Relaxed structures from a DFT study of an O vacancy near the interface of HfO2/SiO2 on Si0.5Ge0.5(001) strained to Si

They can include metastable forms and reference structures, such as a clean host or a free molecule. Learned potentials proposed many of the starting structures, and made any amorphous part.

A periodic cell (Ge40H4Hf33O129Si82, charge -1, net moment 1 μB), relaxed in r2SCAN:
288
Lattice="10.8885 0 0 0 10.8885 0 1.0953 -0.3708 38.3968" pbc="T T T"
O 8.304 8.111 0.038
Si 4.028 3.846 0.173
Si 9.455 9.257 0.15
Si 4.024 9.424 0.242
Si 1.589 1.729 0.279
Si 1.963 7.04 0.258
Si 7.476 1.793 0.445
Si 9.107 3.602 0.446
Si 7.205 6.957 0.354
Si 2.819 0.079 1.506
Si 0.191 8.092 1.454
Ge 5.594 8.214 1.541
Si 8.472 0.028 1.581
Si 5.632 2.735 1.557
Si 3.022 5.473 1.589
Ge 0.066 2.787 1.684
Si 8.296 5.397 1.687
Si 4.237 1.369 2.921
Si 9.745 6.776 2.948
Ge 1.525 9.507 2.9
Ge 1.542 4.187 2.993
Ge 4.309 6.831 3.041
Ge 7.008 9.591 2.956
Ge 9.742 1.31 3.119
Ge 6.915 4.08 3.077
Si 2.904 2.732 4.314
Si 8.372 8.155 4.304
Si 5.561 0.007 4.35
Si 8.344 2.722 4.427
Si 0.147 5.475 4.419
Si 2.908 8.212 4.364
Ge 5.624 5.479 4.513
Ge 0.243 10.833 4.469
Ge 6.956 1.347 5.765
Ge 1.601 1.407 5.826
Ge 4.171 4.083 5.806
Si 9.698 4.086 5.806
Ge 1.548 6.839 5.766
Si 4.248 9.543 5.788
Ge 9.653 9.493 5.798
Ge 7.054 6.873 5.85
Si 2.939 0.008 7.207
Si 8.329 0.011 7.177
Ge 5.595 2.73 7.19
Si 11.027 2.722 7.203
Si 8.381 5.437 7.218
Si 2.877 5.491 7.197
Si 5.581 8.191 7.208
Ge 11.05 8.158 7.221
Ge 4.245 1.385 8.643
Si 9.663 1.352 8.575
Ge 1.531 4.109 8.581
Ge 6.972 4.103 8.618
Si 4.236 6.808 8.591
Ge 6.991 9.544 8.597
Ge 1.542 9.56 8.611
Ge 9.68 6.806 8.663
Si 10.961 -0.028 9.971
Si 8.313 2.676 9.98
Si 2.92 2.809 10.005
Si 5.557 5.444 9.998
Si 2.907 8.165 9.976
Si 8.326 8.196 10.036
Ge 5.655 0.041 10.052
Ge 11.076 5.449 10.072
Ge 1.513 1.368 11.236
Ge 9.604 4.062 11.382
Ge 6.934 6.806 11.387
Ge 4.253 9.524 11.388
Ge 7.01 1.394 11.545
Si 4.266 4.12 11.47
Ge 1.571 6.866 11.475
Si 9.637 9.543 11.455
Si 2.885 0.078 12.637
Ge 11.017 2.651 12.694
Si 8.279 5.449 12.78
Si 10.982 8.186 12.832
Si 8.296 -0.085 12.948
Si 5.591 2.771 12.916
Si 2.973 5.522 12.864
Ge 5.61 8.184 12.884
Ge 1.51 4.092 14.019
Ge 1.567 9.613 14.04
Si 4.2 1.308 14.147
Ge 9.701 1.304 14.233
Si 9.584 6.81 14.176
Ge 6.958 4.178 14.339
Ge 4.226 6.897 14.428
Ge 6.961 9.469 14.501
Si 10.846 5.241 15.345
Si 2.603 2.512 15.35
Si 0.496 0.229 15.491
Si 8.684 2.99 15.493
Si 4.989 10.436 15.524
Si 3.193 8.795 15.55
Si 6.082 6.017 15.651
Si 7.98 7.6 15.755
O 1.522 1.427 15.937
O 9.803 4.104 15.98
H 0.708 5.906 16.435
O 3.127 3.295 16.684
O 8.178 2.199 16.836
H 5.241 0.044 16.91
O 11.106 10.321 16.9
O 2.378 8.688 17.013
O 5.442 5.682 17.138
O 8.642 7.801 17.294
Si 1.168 9.401 17.852
Si 2.68 3.393 18.233
O 6.568 3.618 18.241
Si 7.911 2.72 18.34
O 1.152 3.988 18.383
Si 5.435 4.747 18.442
O 10.066 5.863 18.369
Si 9.676 7.428 18.501
O 11.047 8.293 18.472
O 9.313 3.405 18.835
O 3.921 4.277 18.841
O 2.754 1.924 18.904
Si 10.578 4.448 18.981
O 1.863 10.29 19.025
O 7.456 1.516 19.301
O 5.994 5.604 19.695
Si 2.087 0.792 19.839
O 8.955 7.683 19.971
O 0.617 1.375 20.244
O 6.727 10.061 20.313
Si 7.58 0.546 20.574
O 10.798 4.678 20.561
O 9.185 0.281 20.729
O 2.957 0.573 21.183
Si 6.434 5.172 21.186
Si 10.43 1.055 21.381
O 7.879 4.509 21.43
Si 9.219 7.967 21.551
Hf 6.05 8.786 21.639
O 5.328 4.129 21.794
O 6.429 6.641 21.898
O 10.405 8.925 21.876
O 7.139 1.191 21.981
O 3.301 5.738 22.002
Hf 9.77 4.462 22.163
O 4.196 8.212 22.212
O 10.057 2.412 22.261
O 9.36 6.568 22.424
O 7.898 8.563 22.403
O 2.883 3.13 22.5
Si 3.928 4.345 22.539
O 1.596 7.682 22.464
O 11.068 0.264 22.65
Si 3.058 7.17 22.699
O 5.445 10.253 22.899
Hf 3.178 1.019 23.102
Hf 0.725 9.215 23.428
O 11.333 4.811 23.486
O 2.615 9.941 23.599
Hf 7.622 6.629 23.694
Hf 6.623 0.833 23.864
O 4.942 1.934 23.896
O 1.62 1.795 24.058
O 3.875 4.576 24.196
O 6.505 4.994 24.163
Hf 10.466 1.52 24.289
O 8.443 1.967 24.35
O 8.896 4.858 24.302
O 3.382 7.192 24.374
O 5.916 7.604 24.4
Hf 1.877 3.807 24.511
Hf 4.473 9.184 24.455
O 11.505 7.815 24.974
Hf 10.467 6.023 25.075
O 8.776 7.455 25.135
O 10.668 10.578 25.056
O 6.248 10.136 25.224
Hf 5.073 5.91 25.325
O 3.743 0.318 25.377
Hf 7.535 3.592 25.351
O 11.031 3.056 25.588
O 1.414 5.466 25.806
O 6.608 1.66 25.874
Hf 4.564 2.183 26.027
O 2.74 2.997 26.239
O 5.617 3.998 26.276
Hf 2.188 7.307 26.341
O 3.745 8.759 26.357
O 6.738 6.258 26.658
O 3.791 6.016 26.844
O 8.628 9.766 26.859
O 9.83 5.988 26.95
Hf 6.834 -0.253 27.09
Hf 8.329 7.583 27.125
Hf 10.55 10.407 27.115
O 1.482 0.762 27.177
O 8.028 3.746 27.241
O 1.307 9.105 27.196
Hf 3.052 10.464 27.227
O 9.953 1.441 27.361
Hf 0.969 2.702 27.491
O 4.727 0.882 27.675
O 6.528 8.8 27.889
Hf 6.54 4.905 28.228
O 1.974 6.895 28.402
O 9.999 7.941 28.358
O 7.295 1.124 28.522
O 10.419 3.9 28.534
Hf 8.906 2.481 28.707
O 2.266 3.785 28.652
O 4.927 3.679 28.81
Hf 3.412 5.462 28.829
O 8.054 6.161 28.885
Hf 9.987 5.842 29.085
O 5.255 6.384 29.179
O 2.796 9.712 29.195
O 10.652 10.326 29.202
Hf 0.863 8.501 29.308
Hf 5.623 1.875 29.526
O 0.955 1.857 29.675
O 7.328 3.458 29.733
Hf 5.794 8.321 29.719
O 5.438 10.476 29.985
O 3.755 1.497 30.218
O 11.099 6.926 30.445
Hf 2.386 2.962 30.529
O 9.308 1.869 30.602
O 2.928 5.108 30.713
O 7.41 8.196 30.697
Hf 3.633 10.354 30.846
Hf 10.928 0.479 30.913
O 9.565 4.655 31.065
O 4.428 8.461 31.216
O 0.944 9.35 31.218
O 5.876 2.496 31.565
Hf 7.955 3.232 31.724
O 1.974 0.846 31.926
O 1.081 3.675 31.98
Si 10.602 4.49 32.284
Si 7.738 8.391 32.267
O 3.528 3.371 32.396
O 7.099 4.917 32.401
O 9.198 7.827 32.529
Hf 11.191 7.858 32.477
O 9.906 0.082 32.604
O 2.417 7.202 32.59
O 7.49 9.938 32.641
Si 4.858 2.592 32.843
Hf 2.538 5.173 32.792
O 7.829 1.691 32.949
O 11.26 5.8 32.95
O 3.237 9.827 33.023
O 6.525 7.578 33.081
O 4.287 1.106 33.206
Si 8.434 0.234 33.251
Si 2.773 0.465 33.316
O 4.748 5.933 33.265
Hf 4.079 7.942 33.289
O 9.781 3.569 33.378
Si 6.398 5.925 33.418
O 5.46 3.311 34.177
O 11.212 8.713 34.263
O 1.944 0.767 34.63
O 2.467 5.188 34.75
O 7.206 5.827 34.831
O 8.285 0.056 34.873
Si 10 3.421 35.045
O 3.441 7.603 35.142
O 11.526 2.866 35.382
O 3.503 2.53 35.642
O 8.798 2.502 35.571
O 9.665 4.907 35.569
O 9.277 7.456 35.565
Si 5.13 2.788 35.708
Si 10.774 8.129 35.699
O 6.209 1.552 35.828
Si 1.974 1.941 35.763
Si 8.511 6.045 35.792
Si 2.464 6.44 35.774
Si 7.822 1.232 35.884
O 11.842 6.964 36.042
O 10.838 9.202 36.945
O 5.464 3.782 36.956
O 1.884 1.24 37.217
O 2.882 5.874 37.237
O 7.905 5.948 37.292
O 8.152 0.775 37.383
H 5.721 9.603 37.393
H 10.669 3.641 37.502
O 4 7.934 38.21
O 3.934 2.365 38.389

A periodic cell (Ge40H4Hf33O129Si82, charge -2), relaxed in r2SCAN:
288
Lattice="10.8885 0 0 0 10.8885 0 1.0953 -0.3708 38.3968" pbc="T T T"
O 8.302 8.122 0.013
Si 9.451 9.27 0.14
Si 4.024 3.859 0.165
Si 1.962 7.054 0.247
Si 4.024 9.432 0.216
Si 1.59 1.738 0.274
Si 7.204 6.97 0.345
Si 7.476 1.805 0.432
Si 9.108 3.612 0.427
Si 0.195 8.109 1.433
Si 2.826 0.087 1.487
Si 5.636 2.748 1.536
Ge 5.591 8.228 1.522
Si 8.468 0.042 1.569
Si 3.017 5.489 1.574
Ge 0.065 2.799 1.671
Si 8.303 5.411 1.668
Si 4.244 1.38 2.903
Si 9.753 6.791 2.928
Ge 1.531 9.517 2.881
Ge 7.004 9.602 2.938
Ge 1.543 4.2 2.977
Ge 4.309 6.841 3.025
Ge 9.743 1.318 3.106
Ge 6.923 4.09 3.055
Si 5.575 0.028 4.34
Si 2.909 2.746 4.296
Si 8.377 8.171 4.284
Si 8.347 2.736 4.414
Si 0.161 5.498 4.405
Si 2.912 8.225 4.352
Ge 5.625 5.481 4.487
Ge 0.248 10.839 4.451
Ge 1.609 1.415 5.793
Ge 6.967 1.365 5.758
Ge 4.182 4.089 5.794
Si 9.712 4.102 5.785
Ge 1.559 6.854 5.758
Ge 7.058 6.877 5.806
Ge 9.659 9.504 5.785
Si 4.262 9.556 5.769
Si 2.945 0.031 7.184
Si 8.345 0.032 7.168
Ge 5.603 2.739 7.19
Si 11.056 2.738 7.173
Si 2.895 5.505 7.184
Si 8.378 5.457 7.186
Si 5.614 8.201 7.172
Ge 11.058 8.172 7.213
Ge 4.251 1.386 8.64
Si 9.697 1.377 8.556
Ge 1.553 4.113 8.56
Ge 6.99 4.121 8.598
Si 4.274 6.823 8.561
Ge 9.673 6.814 8.637
Ge 1.552 9.585 8.59
Ge 7.008 9.55 8.572
Si 2.944 8.196 9.933
Ge 5.658 0.015 10.033
Si 10.996 0.007 9.967
Si 8.35 2.711 9.959
Si 2.935 2.82 10.003
Ge 11.057 5.433 10.024
Si 5.584 5.463 9.986
Si 8.347 8.222 10.028
Ge 1.53 1.393 11.261
Ge 1.576 6.871 11.346
Ge 9.615 4.09 11.409
Ge 6.957 6.83 11.372
Ge 4.275 9.506 11.41
Si 9.682 9.565 11.447
Ge 7.043 1.385 11.465
Si 4.29 4.131 11.455
Si 2.921 0.095 12.659
Ge 11.019 2.667 12.736
Si 5.671 2.764 12.85
Si 8.331 5.54 12.8
Si 2.937 5.564 12.774
Si 11.068 8.181 12.76
Si 8.305 -0.057 12.926
Ge 5.646 8.161 12.915
Ge 1.542 4.133 14.011
Ge 1.585 9.613 14.045
Si 4.268 1.349 14.13
Si 9.65 6.937 14.172
Ge 9.709 1.302 14.284
Ge 6.969 4.231 14.264
Ge 4.211 6.839 14.379
Ge 7.042 9.424 14.492
Si 2.683 2.571 15.339
Si 10.856 5.297 15.312
Si 0.524 0.206 15.537
Si 8.666 3.065 15.453
Si 4.974 4.87 15.461
Si 3.269 8.779 15.497
Si 5.063 10.429 15.46
Si 9.071 8.689 15.728
O 1.57 1.444 15.803
O 9.802 4.163 15.949
H 0.726 5.912 16.431
O 8.077 2.357 16.818
O 3.044 3.221 16.804
H 5.272 0.017 16.864
O 2.524 8.681 17.008
O 5.286 5.35 17.064
O 11.361 10.45 17.069
O 8.889 8.002 17.306
Si 1.363 9.387 17.9
Si 2.608 3.336 18.329
Si 7.873 2.729 18.361
O 10.105 5.911 18.39
O 6.457 3.492 18.526
O 1.086 3.927 18.461
Si 5.322 4.649 18.492
Si 9.826 7.504 18.513
O 11.253 8.277 18.551
O 9.247 3.467 18.868
O 2.731 1.875 19.003
O 3.82 4.221 18.994
Si 10.534 4.476 18.993
O 2.085 10.171 19.143
O 7.609 1.407 19.245
O 5.904 5.634 19.664
Si 2.123 0.705 19.901
O 9.06 7.731 19.984
O 0.6 1.201 20.243
O 6.705 10.054 20.322
Si 7.579 0.528 20.574
O 10.758 4.705 20.584
O 9.151 0.203 20.88
Si 6.389 5.179 21.137
O 2.968 0.562 21.276
Si 10.434 0.994 21.414
O 7.842 4.537 21.431
Si 9.233 7.968 21.567
Hf 6.034 8.767 21.617
O 5.305 4.133 21.79
O 7.071 1.229 21.942
O 6.387 6.635 21.887
O 3.278 5.743 22.022
O 10.379 8.938 21.988
Hf 9.734 4.44 22.156
O 10.073 2.388 22.255
O 4.185 8.22 22.268
O 9.359 6.559 22.438
O 7.875 8.534 22.389
O 2.857 3.136 22.536
Si 3.911 4.346 22.541
O 1.581 7.685 22.508
O 11.114 0.269 22.703
Si 3.042 7.169 22.726
O 5.464 10.236 22.904
Hf 3.158 1.023 23.161
O 11.307 4.798 23.497
Hf 0.727 9.223 23.484
Hf 7.607 6.607 23.664
O 2.625 9.933 23.662
Hf 6.607 0.846 23.832
O 4.932 1.944 23.914
O 1.609 1.81 24.114
O 3.87 4.579 24.204
O 6.491 4.981 24.174
Hf 10.46 1.532 24.299
O 8.43 1.97 24.334
O 8.879 4.849 24.309
O 3.373 7.181 24.402
O 5.913 7.588 24.412
Hf 4.488 9.166 24.449
Hf 1.867 3.824 24.518
O 11.486 7.818 25.017
Hf 10.452 6.022 25.066
O 8.751 7.439 25.126
O 10.652 10.592 25.083
O 6.244 10.146 25.222
Hf 5.066 5.906 25.332
O 3.74 0.344 25.404
Hf 7.53 3.59 25.354
O 11.012 3.069 25.61
O 1.402 5.474 25.813
O 6.607 1.662 25.876
Hf 4.568 2.192 26.049
O 2.742 3.005 26.252
O 5.617 4.001 26.294
Hf 2.186 7.31 26.349
O 3.744 8.767 26.363
O 6.725 6.263 26.676
O 3.785 6.012 26.855
O 9.811 5.986 26.947
O 8.625 9.758 26.86
Hf 6.842 -0.245 27.078
Hf 8.322 7.576 27.113
Hf 10.545 10.404 27.128
O 1.477 0.764 27.19
O 8.024 3.747 27.249
O 1.31 9.113 27.209
Hf 3.05 10.468 27.231
O 9.945 1.437 27.374
Hf 0.965 2.704 27.492
O 4.722 0.889 27.691
O 6.508 8.818 27.887
Hf 6.536 4.905 28.234
O 10.003 7.942 28.349
O 1.975 6.899 28.413
O 7.291 1.126 28.526
O 10.415 3.903 28.539
Hf 8.902 2.485 28.712
O 2.258 3.79 28.659
O 4.922 3.675 28.814
Hf 3.409 5.463 28.834
O 8.051 6.162 28.891
Hf 9.982 5.846 29.079
O 5.251 6.387 29.189
O 2.799 9.715 29.202
O 10.643 10.325 29.216
Hf 0.862 8.503 29.313
Hf 5.621 1.871 29.536
O 0.949 1.859 29.682
O 7.323 3.457 29.739
Hf 5.785 8.328 29.715
O 5.436 10.488 30.005
O 3.748 1.501 30.224
O 11.092 6.928 30.444
Hf 2.381 2.964 30.532
O 9.305 1.873 30.608
O 2.927 5.108 30.718
O 7.403 8.201 30.689
Hf 10.923 0.483 30.92
Hf 3.629 10.36 30.854
O 9.558 4.66 31.061
O 4.422 8.465 31.214
O 0.943 9.352 31.223
O 5.868 2.502 31.569
Hf 7.95 3.236 31.727
O 1.969 0.847 31.931
O 1.073 3.678 31.98
Si 10.593 4.493 32.281
Si 7.73 8.393 32.259
O 3.517 3.37 32.402
O 7.092 4.923 32.393
O 9.19 7.829 32.52
Hf 11.184 7.86 32.476
O 9.899 0.084 32.606
O 2.41 7.204 32.586
O 7.483 9.94 32.633
Si 4.85 2.595 32.846
Hf 2.528 5.174 32.793
O 7.818 1.69 32.944
O 11.251 5.802 32.949
O 3.233 9.829 33.027
O 6.517 7.581 33.072
Si 8.424 0.235 33.249
O 4.283 1.106 33.205
Si 2.769 0.466 33.321
O 4.742 5.935 33.262
Hf 4.073 7.941 33.286
O 9.768 3.571 33.37
Si 6.392 5.928 33.413
O 5.457 3.317 34.173
O 11.204 8.723 34.255
O 1.938 0.767 34.631
O 2.459 5.193 34.747
O 7.202 5.832 34.822
O 8.269 0.056 34.867
Si 9.991 3.424 35.041
O 3.432 7.606 35.134
O 11.519 2.869 35.364
O 9.271 7.463 35.548
O 3.494 2.539 35.626
O 8.786 2.504 35.556
O 9.658 4.912 35.556
Si 5.122 2.796 35.706
Si 10.766 8.139 35.693
O 6.199 1.558 35.822
Si 1.968 1.948 35.76
Si 8.506 6.052 35.786
Si 2.455 6.446 35.771
Si 7.811 1.234 35.879
O 11.832 6.971 36.028
O 5.459 3.798 36.943
O 10.832 9.216 36.929
O 1.879 1.249 37.21
O 2.874 5.878 37.228
O 7.9 5.958 37.281
O 8.15 0.776 37.372
H 5.716 9.608 37.361
H 10.666 3.638 37.478
O 4.003 7.939 38.178
O 3.932 2.376 38.365

A periodic cell (Ge40H4Hf33O129Si82, charge -1, net moment 1 μB), relaxed in r2SCAN:
288
Lattice="10.8885 0 0 0 10.8885 0 1.0953 -0.3708 38.3968" pbc="T T T"
O 8.279 8.113 0.033
Si 9.433 9.256 0.144
Si 4.007 3.844 0.17
Si 1.94 7.036 0.247
Si 4.001 9.419 0.224
Si 1.569 1.724 0.273
Si 7.184 6.955 0.346
Si 7.456 1.791 0.431
Si 9.085 3.598 0.434
Si 0.17 8.088 1.438
Si 2.799 0.072 1.492
Si 5.614 2.728 1.541
Ge 5.566 8.207 1.525
Si 8.444 0.025 1.571
Si 2.993 5.471 1.579
Ge 10.929 2.779 1.673
Si 8.276 5.394 1.675
Si 4.218 1.362 2.907
Si 9.727 6.773 2.933
Ge 1.504 9.499 2.884
Ge 6.978 9.584 2.939
Ge 1.516 4.181 2.977
Ge 4.282 6.824 3.028
Ge 9.716 1.302 3.108
Ge 6.894 4.072 3.06
Si 5.546 0.006 4.341
Si 2.878 2.726 4.298
Si 8.346 8.152 4.287
Si 8.319 2.717 4.417
Si 0.132 5.474 4.406
Si 2.883 8.206 4.354
Ge 5.594 5.462 4.491
Ge 0.216 10.818 4.451
Ge 6.937 1.342 5.758
Ge 1.575 1.393 5.794
Ge 4.148 4.069 5.795
Si 9.682 4.082 5.786
Ge 1.528 6.832 5.758
Ge 7.027 6.857 5.81
Si 4.232 9.536 5.771
Ge 9.627 9.485 5.787
Si 2.91 0.006 7.183
Si 8.309 0.009 7.171
Ge 5.571 2.716 7.185
Si 11.019 2.713 7.175
Si 8.347 5.434 7.186
Si 2.859 5.482 7.188
Ge 11.025 8.148 7.209
Si 5.581 8.18 7.175
Ge 4.219 1.362 8.633
Si 9.658 1.352 8.559
Ge 1.512 4.091 8.562
Ge 6.955 4.097 8.594
Si 4.239 6.802 8.562
Ge 9.639 6.793 8.636
Ge 6.973 9.527 8.579
Ge 1.516 9.557 8.587
Si 2.906 8.169 9.934
Ge 5.618 -0.005 10.035
Si 10.957 -0.024 9.962
Si 8.306 2.688 9.962
Si 2.898 2.792 9.994
Si 5.553 5.44 9.981
Ge 11.018 5.412 10.028
Si 8.314 8.195 10.032
Ge 1.494 1.362 11.245
Si 4.258 4.105 11.439
Ge 9.57 4.067 11.41
Ge 1.537 6.848 11.35
Ge 6.919 6.801 11.376
Ge 4.231 9.487 11.408
Si 9.647 9.538 11.449
Ge 7.004 1.358 11.473
Si 2.865 0.064 12.655
Ge 10.981 2.632 12.711
Si 5.606 2.728 12.848
Si 2.889 5.512 12.761
Si 8.293 5.522 12.816
Si 11.03 8.154 12.766
Si 8.262 -0.09 12.927
Ge 5.623 8.156 12.908
Ge 1.489 4.092 13.998
Si 4.213 1.305 14.13
Ge 1.539 9.589 14.056
Si 9.616 6.916 14.188
Ge 9.684 1.268 14.258
Ge 6.963 4.138 14.265
Ge 4.109 6.87 14.334
Ge 7.011 9.4 14.514
Si 2.589 2.501 15.328
Si 10.83 5.275 15.31
Si 8.676 2.998 15.479
Si 5.205 5.169 15.486
Si 3.224 8.791 15.525
Si 5.035 10.412 15.476
Si 0.449 0.152 15.556
Si 9.061 8.681 15.74
O 1.5 1.402 15.845
O 9.777 4.137 15.938
H 0.718 5.885 16.416
O 3.074 3.252 16.704
O 8.152 2.255 16.842
H 5.234 0.01 16.876
O 2.499 8.691 17.031
O 5.374 5.561 17.087
O 11.298 10.41 17.087
O 8.925 8.017 17.316
Si 1.346 9.402 17.94
Si 2.656 3.37 18.253
O 6.532 3.588 18.34
Si 7.913 2.745 18.355
O 1.137 3.966 18.408
O 10.126 5.918 18.385
Si 5.396 4.724 18.463
Si 9.841 7.507 18.541
O 11.268 8.28 18.607
O 9.3 3.467 18.839
O 2.777 1.914 18.937
O 3.884 4.263 18.875
Si 10.581 4.485 18.985
O 2.084 10.233 19.132
O 7.533 1.509 19.307
O 5.959 5.639 19.677
Si 2.167 0.773 19.885
O 9.056 7.73 19.991
O 0.661 1.296 20.247
O 6.749 10.081 20.33
Si 7.613 0.558 20.591
O 10.804 4.699 20.572
O 9.209 0.268 20.787
O 3.031 0.62 21.243
Si 6.431 5.199 21.161
Si 10.473 1.044 21.395
O 7.881 4.546 21.422
Si 9.252 7.989 21.574
Hf 6.066 8.804 21.638
O 5.334 4.155 21.788
O 6.43 6.661 21.889
O 7.151 1.217 21.989
O 3.311 5.766 22.01
O 10.407 8.962 21.957
Hf 9.774 4.469 22.159
O 4.214 8.241 22.248
O 10.093 2.418 22.254
O 9.384 6.581 22.439
O 7.908 8.566 22.406
O 2.892 3.159 22.53
Si 3.94 4.372 22.543
O 1.61 7.709 22.488
O 11.129 0.291 22.678
Si 3.071 7.194 22.714
O 5.473 10.272 22.914
Hf 3.199 1.047 23.149
O 11.339 4.822 23.493
Hf 0.752 9.243 23.467
O 2.648 9.962 23.637
Hf 7.635 6.636 23.682
Hf 6.637 0.857 23.869
O 4.961 1.966 23.925
O 1.639 1.824 24.095
O 3.893 4.608 24.201
O 6.519 5.007 24.168
Hf 10.487 1.547 24.292
O 8.908 4.87 24.306
O 8.46 1.99 24.352
O 3.397 7.209 24.391
O 5.936 7.615 24.409
Hf 1.895 3.838 24.518
Hf 4.502 9.192 24.457
O 11.516 7.834 25
Hf 10.479 6.04 25.072
O 8.783 7.462 25.136
O 10.677 10.606 25.069
O 6.27 10.156 25.232
Hf 5.091 5.927 25.331
O 3.767 0.352 25.402
Hf 7.557 3.611 25.356
O 11.042 3.082 25.602
O 1.428 5.488 25.813
O 6.632 1.675 25.891
Hf 4.595 2.205 26.064
O 2.768 3.016 26.244
O 5.64 4.016 26.282
Hf 2.207 7.325 26.347
O 3.764 8.782 26.365
O 6.751 6.272 26.67
O 3.808 6.03 26.851
O 9.837 5.997 26.95
O 8.649 9.772 26.866
Hf 6.866 -0.239 27.095
Hf 8.344 7.588 27.125
Hf 10.568 10.423 27.122
O 1.499 0.777 27.181
O 1.327 9.123 27.206
Hf 3.067 10.48 27.238
O 8.045 3.759 27.252
O 9.967 1.453 27.37
Hf 0.982 2.716 27.491
O 4.739 0.893 27.694
O 6.533 8.821 27.893
Hf 6.554 4.914 28.233
O 1.994 6.91 28.41
O 10.017 7.947 28.361
O 7.311 1.133 28.535
O 10.435 3.913 28.541
Hf 8.922 2.495 28.716
O 2.28 3.795 28.655
O 4.945 3.669 28.794
Hf 3.422 5.472 28.829
O 8.068 6.17 28.89
Hf 9.999 5.853 29.087
O 5.267 6.388 29.187
O 2.813 9.726 29.203
O 10.662 10.335 29.207
Hf 0.876 8.512 29.315
Hf 5.639 1.88 29.542
O 0.963 1.865 29.677
O 7.338 3.465 29.741
Hf 5.798 8.329 29.719
O 5.452 10.489 30.002
O 3.766 1.509 30.226
O 11.113 6.933 30.448
Hf 2.393 2.969 30.531
O 9.321 1.882 30.611
O 2.944 5.112 30.714
O 7.414 8.196 30.694
Hf 10.936 0.488 30.918
Hf 3.647 10.366 30.855
O 9.568 4.669 31.063
O 4.435 8.469 31.218
O 0.949 9.359 31.223
O 5.879 2.509 31.573
Hf 7.963 3.242 31.731
O 1.98 0.854 31.927
O 1.083 3.687 31.976
Si 10.604 4.501 32.282
Si 7.739 8.394 32.264
O 3.525 3.375 32.402
O 7.099 4.927 32.397
O 9.199 7.83 32.526
Hf 11.192 7.866 32.477
O 9.909 0.086 32.603
O 2.418 7.211 32.588
O 7.491 9.942 32.63
Si 4.858 2.6 32.847
Hf 2.539 5.181 32.788
O 7.829 1.693 32.946
O 11.26 5.809 32.953
O 3.241 9.834 33.027
O 6.525 7.584 33.079
Si 8.434 0.236 33.245
O 4.29 1.112 33.208
Si 2.776 0.472 33.319
O 4.747 5.939 33.261
Hf 4.08 7.947 33.29
O 9.778 3.575 33.371
Si 6.396 5.931 33.414
O 5.457 3.322 34.18
O 11.207 8.722 34.263
O 1.939 0.769 34.627
O 2.463 5.189 34.745
O 7.2 5.829 34.827
O 8.277 0.055 34.865
Si 9.993 3.423 35.04
O 3.437 7.603 35.141
O 11.519 2.87 35.374
O 3.494 2.532 35.638
O 8.79 2.502 35.56
O 9.658 4.908 35.563
O 9.27 7.457 35.559
Si 5.121 2.791 35.707
Si 10.766 8.132 35.695
O 6.201 1.556 35.822
Si 1.966 1.944 35.758
Si 8.505 6.046 35.786
Si 2.457 6.441 35.768
Si 7.813 1.232 35.873
O 11.836 6.968 36.035
O 10.823 9.203 36.942
O 5.45 3.783 36.957
O 1.868 1.24 37.209
O 2.867 5.864 37.228
O 7.893 5.945 37.283
O 8.144 0.769 37.37
H 5.697 9.597 37.374
H 10.648 3.632 37.49
O 3.974 7.93 38.195
O 3.913 2.364 38.385
